Relaxed crystal structures

Mn2CrSbO6 (R3), relaxed in PBE:
{"group": "R3", "cell": {"a": 5.243, "c": 14.533}, "sites": [["Mn", "3a", 0, 0, 0.362], ["Mn", "3a", 0, 0, 0.6317], ["Cr", "3a", 0, 0, 0.1541], ["Sb", "3a", 0, 0, 0.8397], ["O", "9b", 0.3116, 0.0189, 0.2406], ["O", "9b", 0.6811, 0.9752, 0.7523]]}

NiMnO3 (R-3), relaxed in PBE:
{"group": "R-3", "cell": {"a": 4.909, "c": 13.585}, "sites": [["Ni", "6c", 0, 0, 0.3546], ["Mn", "6c", 0, 0, 0.1543], ["O", "18f", 0.3142, 0.0154, 0.2455]]}

Cu2Mn3O8 (C2/m), relaxed in PBE:
{"group": "C2/m", "cell": {"a": 9.656, "b": 5.693, "c": 4.935, "beta": 99.83}, "sites": [["Cu", "4i", 0.2108, 0.5, 0.5727], ["Mn", "2c", 0, 0, 0.5], ["Mn", "4g", 0, 0.2578, 0], ["O", "8j", 0.1165, 0.2284, 0.3584], ["O", "4i", 0.1003, 0, 0.8603], ["O", "4i", 0.1065, 0.5, 0.8938]]}

Ni2Mn5O12 (P-1), relaxed in PBE:
{"group": "P-1", "cell": {"a": 4.929, "b": 8.488, "c": 5.392, "alpha": 106.91, "beta": 116.06, "gamma": 90.06}, "sites": [["Ni", "2i", 0.2077, 0.0836, 0.432], ["Mn", "2i", 0.5235, 0.1659, 0.0293], ["Mn", "2i", 0.0026, 0.3252, -0.0092], ["Mn", "1e", 0.5, 0.5, 0], ["O", "2i", 0.4741, 0.0361, 0.2401], ["O", "2i", 0.9424, 0.2197, 0.2283], ["O", "2i", 0.9222, 0.8701, 0.234], ["O", "2i", 0.4327, 0.3721, 0.2133], ["O", "2i", 0.4439, 0.7132, 0.2181], ["O", "2i", 0.9303, 0.5345, 0.2034]]}

Ni2Mn5O12 (P-1), relaxed in PBE:
{"group": "P-1", "cell": {"a": 5.71, "b": 7.516, "c": 5.496, "alpha": 88.9, "beta": 121.3, "gamma": 100.97}, "sites": [["Ni", "2i", 0.2183, 0.035, 0.42], ["Mn", "1d", 0.5, 0, 0], ["Mn", "2i", 0.3273, 0.3302, -0.0027], ["Mn", "2i", 0.8359, 0.3297, -0.0022], ["O", "2i", 0.1697, 0.2488, 0.2159], ["O", "2i", 0.3633, 0.8988, 0.2387], ["O", "2i", 0.8247, 0.8995, 0.2399], ["O", "2i", 0.6618, 0.2301, 0.2075], ["O", "2i", 0.4907, 0.5648, 0.199], ["O", "2i", 0.9957, 0.5685, 0.2072]]}

NiMnCr2O6 (R3), relaxed in PBE:
{"group": "R3", "cell": {"a": 4.966, "c": 13.585}, "sites": [["Ni", "3a", 0, 0, 0.352], ["Mn", "3a", 0, 0, 0.1517], ["Cr", "3a", 0, 0, 0.6474], ["Cr", "3a", 0, 0, 0.8478], ["O", "9b", 0.306, -0.0037, 0.2461], ["O", "9b", 0.6881, 0.9806, 0.7507]]}
